Relaxed structures: CdCl2 on GaSe

In the stack, the two sheets are strained by up to about 3% to share a cell.

The stack (Cd7Cl14Ga14Se14), relaxed in r2SCAN+rVV10:
49
Lattice="10.0273 0 0 -5.0136 8.6839 0 0 0 25.1642" pbc="T T F"
Se 4.297 0.826 7.014
Se 0.717 2.067 7.016
Se 7.163 3.308 7.014
Se 3.581 4.549 7.015
Se 0 5.789 7.016
Se -3.582 7.029 7.016
Se 2.865 8.271 7.016
Ga 0 0 8.162
Ga 6.445 1.244 8.163
Ga 2.868 2.48 8.162
Ga -0.716 3.721 8.163
Ga 5.728 4.96 8.162
Ga 2.148 6.204 8.163
Ga -1.433 7.443 8.163
Ga 0 -0.001 10.599
Ga 6.445 1.243 10.599
Ga 2.868 2.48 10.599
Ga -0.715 3.72 10.597
Ga 5.729 4.961 10.599
Ga 2.149 6.206 10.597
Ga -1.435 7.443 10.598
Se 0.723 2.068 11.745
Se 7.164 3.304 11.75
Se 3.582 4.554 11.746
Se -0.003 5.787 11.731
Se 2.861 8.274 11.749
Se 4.296 0.827 11.752
Se -3.583 7.027 11.752
Cl 6.043 0.997 15.236
Cl -0.413 2.239 15.245
Cl 3.174 3.471 15.244
Cl 6.754 4.724 15.24
Cl 3.895 7.195 15.237
Cl -2.554 8.443 15.237
Cl 0.313 5.961 15.259
Cd 0.311 0.169 16.712
Cd 3.892 1.41 16.71
Cd 7.472 2.651 16.71
Cd 1.026 3.891 16.714
Cd 4.607 5.133 16.711
Cd -1.841 6.375 16.713
Cd 1.745 7.613 16.712
Cl 8.191 0.582 18.18
Cl 1.74 1.824 18.181
Cl 5.323 3.064 18.18
Cl -1.123 4.307 18.183
Cl 2.46 5.546 18.182
Cl 6.04 6.786 18.183
Cl -0.406 8.028 18.181
